Relaxed structures from a DFT study of atomic O adsorbed on Ru(0001) precovered with 13.8 O per nm²

They can include metastable forms and reference structures, such as a clean host or a free molecule. Learned potentials proposed many of the starting structures, and made any amorphous part.

A slab (O15Ru64), relaxed in rev-vdW-DF2 with the first 32 atoms held:
79
Lattice="10.8425 0 0 -5.4212 9.3898 0 0 0 20" pbc="T T F"
Ru 0 1.565 6
Ru 2.711 1.565 6
Ru 5.421 1.565 6
Ru 8.132 1.565 6
Ru -1.355 3.912 6
Ru 1.355 3.912 6
Ru 4.066 3.912 6
Ru 6.777 3.912 6
Ru -2.711 6.26 6
Ru 0 6.26 6
Ru 2.711 6.26 6
Ru 5.421 6.26 6
Ru -4.066 8.607 6
Ru -1.355 8.607 6
Ru 1.355 8.607 6
Ru 4.066 8.607 6
Ru 1.355 0.783 8.138
Ru 4.066 0.783 8.138
Ru 6.777 0.783 8.138
Ru 9.487 0.783 8.138
Ru 0 3.13 8.138
Ru 2.711 3.13 8.138
Ru 5.421 3.13 8.138
Ru 8.132 3.13 8.138
Ru -1.355 5.477 8.138
Ru 1.355 5.477 8.138
Ru 4.066 5.477 8.138
Ru 6.777 5.477 8.138
Ru -2.711 7.825 8.138
Ru 0 7.825 8.138
Ru 2.711 7.825 8.138
Ru 5.421 7.825 8.138
Ru -0.008 1.561 10.247
Ru 8.131 1.558 10.249
Ru 1.354 3.921 10.247
Ru -2.725 6.262 10.25
Ru 0.005 6.263 10.249
Ru 2.705 1.568 10.269
Ru 5.418 1.567 10.269
Ru -1.362 3.916 10.29
Ru 4.061 3.915 10.262
Ru 6.767 3.923 10.25
Ru 2.703 6.263 10.267
Ru 5.42 6.26 10.267
Ru -4.071 8.61 10.262
Ru -1.359 8.609 10.269
Ru 1.351 8.609 10.263
Ru 4.059 8.612 10.267
Ru -0.039 3.152 12.406
Ru 8.167 3.153 12.406
Ru -1.359 5.434 12.407
Ru 1.346 0.786 12.489
Ru 4.064 0.783 12.484
Ru 6.782 0.785 12.491
Ru 9.486 0.823 12.463
Ru 2.703 3.135 12.489
Ru 5.426 3.136 12.49
Ru 1.319 5.457 12.463
Ru 4.063 5.476 12.479
Ru 6.803 5.461 12.463
Ru -2.714 7.817 12.489
Ru 0 7.817 12.491
Ru 2.703 7.829 12.481
Ru 5.421 7.828 12.479
O -0.031 1.636 13.675
O 2.704 1.568 13.689
O 5.425 1.569 13.688
O 8.161 1.637 13.675
O 1.278 3.903 13.675
O 4.064 3.924 13.699
O 6.851 3.906 13.674
O -2.669 6.199 13.673
O -0.049 6.197 13.675
O 2.687 6.249 13.67
O 5.436 6.25 13.672
O -4.077 8.602 13.7
O -1.357 8.602 13.688
O 1.36 8.604 13.703
O 4.063 8.633 13.67
